Relaxed structures: R-3m PdCoO2(01-12) on P63/mmc Sc2O2S(0001)

5 cells of PdCoO2(01-12) on 8 of Sc2O2S(0001), with [01-1-1] along [1-100]; the film is strained by +0.2% and −0.4% in the plane and +0.2% along its normal. The learned potential PET-MAD placed the film on the substrate, for up to three pairs of terminations. DFT then relaxed up to 6 Å on each side of the interface, with the rest of the substrate held and the rest of the film rigid, and the same atoms of each slab alone.

The interface (25 Co, 98 O, 25 Pd, 24 S and 48 Sc atoms), relaxed in r2SCAN+rVV10:
220
Lattice="0 6.1096 0 -14.1095 0 0 0 0 43.2" pbc="T T F"
O -10.585 2.038 6.98
O -7.058 2.038 6.98
O -3.53 2.038 6.98
O -0.003 2.038 6.98
O -12.348 5.092 6.98
O -8.821 5.092 6.98
O -5.294 5.092 6.98
O -1.766 5.092 6.98
Sc -12.35 1.018 7.556
Sc -8.823 1.018 7.556
Sc -5.295 1.018 7.556
Sc -1.768 1.018 7.556
Sc -10.586 4.072 7.556
Sc -7.059 4.072 7.556
Sc -3.532 4.072 7.556
Sc -0.004 4.072 7.556
S -12.35 3.054 9.34
S -8.822 3.054 9.34
S -5.295 3.054 9.34
S -1.768 3.054 9.34
S -10.586 6.109 9.34
S -7.059 6.109 9.34
S -3.531 6.109 9.34
S -0.004 6.109 9.34
Sc -12.349 1.016 11.128
Sc -8.822 1.016 11.128
Sc -5.295 1.016 11.128
Sc -1.767 1.016 11.128
Sc -10.586 4.071 11.128
Sc -7.058 4.071 11.128
Sc -3.531 4.071 11.128
Sc -0.003 4.071 11.128
O -10.586 2.036 11.643
O -7.059 2.036 11.643
O -3.531 2.036 11.643
O -0.004 2.036 11.643
O -12.35 5.091 11.643
O -8.823 5.091 11.643
O -5.295 5.091 11.643
O -1.768 5.091 11.643
O -12.346 1.018 13.274
O -8.818 1.018 13.274
O -5.291 1.018 13.274
O -1.764 1.018 13.274
O -10.582 4.073 13.274
O -7.055 4.073 13.274
O -3.527 4.073 13.274
O 0 4.073 13.274
Sc -10.582 2.036 13.798
Sc -7.055 2.036 13.798
Sc -3.527 2.036 13.798
Sc 0 2.036 13.798
Sc -12.346 5.091 13.798
Sc -8.818 5.091 13.798
Sc -5.291 5.091 13.798
Sc -1.764 5.091 13.798
S -10.582 0 15.59
S -7.055 0 15.59
S -3.527 0 15.59
S 0 0 15.59
S -12.346 3.055 15.59
S -8.818 3.055 15.59
S -5.291 3.055 15.59
S -1.764 3.055 15.59
Sc -10.582 2.036 17.383
Sc -7.055 2.036 17.383
Sc -3.527 2.036 17.383
Sc 0 2.036 17.383
Sc -12.346 5.091 17.383
Sc -8.818 5.091 17.383
Sc -5.291 5.091 17.383
Sc -1.764 5.091 17.383
O -12.346 1.018 17.906
O -8.818 1.018 17.906
O -5.291 1.018 17.906
O -1.764 1.018 17.906
O -10.582 4.073 17.906
O -7.055 4.073 17.906
O -3.527 4.073 17.906
O 0 4.073 17.906
O -10.575 2.032 19.504
O -7.041 2.035 19.543
O -3.54 2.035 19.543
O -0.007 2.032 19.504
O -12.346 5.097 19.516
O -8.799 5.101 19.541
O -1.783 5.101 19.541
O -5.291 5.084 19.582
Sc -12.346 1.025 20.026
Sc -8.817 1.027 20.05
Sc -1.766 1.027 20.05
Sc -10.582 4.069 20.023
Sc 0 4.069 20.023
Sc -5.291 1.022 20.103
Sc -7.054 4.063 20.068
Sc -3.528 4.064 20.069
S -12.346 3.031 21.746
S -14.084 0.041 21.826
S -10.607 0.04 21.826
S -8.858 3.032 21.771
S -1.724 3.033 21.771
S -5.291 2.95 21.949
S -7.065 0.054 21.961
S -3.518 0.054 21.962
Sc -14.077 4.066 23.482
Sc -10.615 4.065 23.482
Sc -7.174 4.054 23.558
Sc -3.408 4.056 23.559
Sc -12.345 0.981 23.672
Sc -8.997 0.993 23.729
Sc -1.584 0.994 23.729
Sc -5.295 0.672 23.954
O -12.346 4.976 24.058
O -8.924 5.009 24.084
O -1.657 5.011 24.083
O -5.292 4.83 24.165
O -13.93 2.184 24.263
O -10.758 2.184 24.263
O -7.741 2.387 24.448
O -2.833 2.392 24.45
O -6.605 0.703 25.74
O -3.972 0.704 25.738
O -9.447 0.74 25.787
O -1.131 0.74 25.787
O -12.344 0.759 25.771
Co -13.802 1.868 26.226
Co -10.886 1.868 26.226
Co -8.019 1.865 26.267
Co -2.559 1.866 26.267
Pd -12.344 4.965 26.349
Co -5.288 1.881 26.366
Pd -6.66 4.944 26.442
Pd -3.916 4.945 26.441
Pd -9.452 4.955 26.368
Pd -1.125 4.955 26.368
O -12.344 3.009 26.761
O -9.464 3.002 26.792
O -1.113 3.002 26.794
O -6.67 3.009 26.88
O -3.907 3.009 26.881
O -13.759 1.393 28.057
O -10.928 1.392 28.057
O -8.104 1.372 28.108
O -2.473 1.373 28.108
O -5.289 1.352 28.208
Co -12.344 2.516 28.605
Co -9.515 2.51 28.623
Co -1.062 2.51 28.624
Pd -13.755 5.569 28.62
Pd -10.932 5.568 28.62
Co -6.7 2.499 28.679
Co -3.877 2.499 28.68
Pd -8.117 5.569 28.681
Pd -5.288 5.568 28.75
Pd -2.46 5.57 28.681
O -13.756 3.649 29.166
O -10.931 3.648 29.165
O -8.112 3.644 29.189
O -5.289 3.636 29.21
O -2.466 3.644 29.189
O -12.343 2.015 30.449
O -9.524 2.014 30.459
O -6.704 2.012 30.492
O -3.873 2.012 30.492
O -1.053 2.014 30.46
Pd -12.343 0.096 31.005
Pd -9.521 0.096 31.005
Pd -6.699 0.096 31.005
Pd -3.877 0.096 31.005
Pd -1.056 0.096 31.005
Co -13.754 3.15 31.005
Co -10.932 3.15 31.005
Co -8.11 3.15 31.005
Co -5.288 3.15 31.005
Co -2.466 3.15 31.005
O -12.342 4.282 31.538
O -9.52 4.282 31.538
O -6.698 4.282 31.538
O -3.876 4.282 31.538
O -1.054 4.282 31.538
O -13.754 2.661 32.827
O -10.932 2.661 32.827
O -8.11 2.661 32.827
O -5.288 2.661 32.827
O -2.466 2.661 32.827
Pd -13.753 0.741 33.341
Pd -10.931 0.741 33.341
Pd -8.109 0.741 33.341
Pd -5.287 0.741 33.341
Pd -2.465 0.741 33.341
Co -12.343 3.792 33.37
Co -9.521 3.792 33.37
Co -6.699 3.792 33.37
Co -3.878 3.792 33.37
Co -1.056 3.792 33.37
O -13.753 4.925 33.878
O -10.931 4.925 33.878
O -8.11 4.925 33.878
O -5.288 4.925 33.878
O -2.466 4.925 33.878
O -12.342 3.337 35.229
O -9.52 3.337 35.229
O -6.698 3.337 35.229
O -3.876 3.337 35.229
O -1.054 3.337 35.229
Pd -12.341 1.361 35.649
Pd -9.519 1.361 35.649
Pd -6.697 1.361 35.649
Pd -3.875 1.361 35.649
Pd -1.053 1.361 35.649
Co -13.753 4.556 35.68
Co -10.931 4.556 35.68
Co -8.109 4.556 35.68
Co -5.287 4.556 35.68
Co -2.466 4.556 35.68
O -12.343 5.592 36.227
O -9.521 5.592 36.227
O -6.699 5.592 36.227
O -3.877 5.592 36.227
O -1.055 5.592 36.227

The strained slab of R-3m PdCoO2(01-12) alone (25 Co, 50 O and 25 Pd atoms), relaxed in r2SCAN+rVV10:
100
Lattice="0 6.1096 0 -14.1095 0 0 0 0 24" pbc="T T F"
O -12.343 0.734 6.795
O -9.521 0.734 6.795
O -6.699 0.734 6.794
O -3.877 0.735 6.795
O -1.055 0.734 6.794
Co -13.754 1.782 7.331
Co -10.932 1.782 7.331
Co -8.11 1.782 7.331
Co -5.288 1.782 7.331
Co -2.466 1.782 7.331
Pd -12.343 4.965 7.36
Pd -9.521 4.965 7.36
Pd -6.699 4.965 7.36
Pd -3.878 4.965 7.36
Pd -1.056 4.965 7.36
O -12.343 2.994 7.801
O -9.521 2.994 7.801
O -6.699 2.994 7.801
O -3.877 2.994 7.801
O -1.056 2.995 7.801
O -13.754 1.396 9.133
O -10.932 1.396 9.133
O -8.11 1.396 9.134
O -5.288 1.396 9.134
O -2.466 1.396 9.133
Co -12.343 2.534 9.637
Co -9.521 2.534 9.637
Co -6.699 2.534 9.637
Co -3.878 2.534 9.637
Co -1.056 2.534 9.637
Pd -13.754 5.587 9.661
Pd -10.932 5.587 9.661
Pd -8.11 5.587 9.661
Pd -5.288 5.587 9.661
Pd -2.467 5.587 9.661
O -13.754 3.67 10.177
O -10.932 3.67 10.177
O -8.111 3.67 10.177
O -5.289 3.67 10.177
O -2.467 3.67 10.177
O -12.344 2.043 11.472
O -9.522 2.043 11.472
O -6.7 2.043 11.472
O -3.878 2.043 11.472
O -1.056 2.043 11.472
Pd -12.344 0.125 12.001
Pd -9.522 0.125 12.001
Pd -6.7 0.125 12.001
Pd -3.878 0.125 12.001
Pd -1.056 0.125 12.001
Co -13.754 3.18 12.001
Co -10.933 3.18 12.001
Co -8.111 3.18 12.001
Co -5.289 3.18 12.001
Co -2.467 3.18 12.001
O -12.342 4.312 12.535
O -9.521 4.312 12.535
O -6.699 4.312 12.535
O -3.877 4.312 12.535
O -1.055 4.312 12.535
O -13.754 2.69 13.823
O -10.932 2.69 13.823
O -8.11 2.69 13.823
O -5.288 2.69 13.823
O -2.466 2.69 13.823
Pd -13.753 0.77 14.337
Pd -10.931 0.77 14.337
Pd -8.109 0.77 14.337
Pd -5.287 0.77 14.337
Pd -2.466 0.77 14.337
Co -12.344 3.821 14.366
Co -9.522 3.821 14.366
Co -6.7 3.821 14.366
Co -3.878 3.821 14.366
Co -1.056 3.821 14.366
O -13.754 4.955 14.874
O -10.932 4.955 14.874
O -8.11 4.955 14.874
O -5.288 4.955 14.874
O -2.466 4.955 14.874
O -12.342 3.367 16.225
O -9.52 3.367 16.225
O -6.698 3.367 16.225
O -3.876 3.367 16.225
O -1.055 3.367 16.225
Pd -12.341 1.391 16.645
Pd -9.519 1.391 16.645
Pd -6.697 1.391 16.645
Pd -3.875 1.391 16.645
Pd -1.053 1.391 16.645
Co -13.754 4.585 16.676
Co -10.932 4.585 16.676
Co -8.11 4.585 16.676
Co -5.288 4.585 16.676
Co -2.466 4.585 16.676
O -12.343 5.621 17.223
O -9.521 5.621 17.223
O -6.699 5.621 17.223
O -3.878 5.621 17.223
O -1.056 5.621 17.223
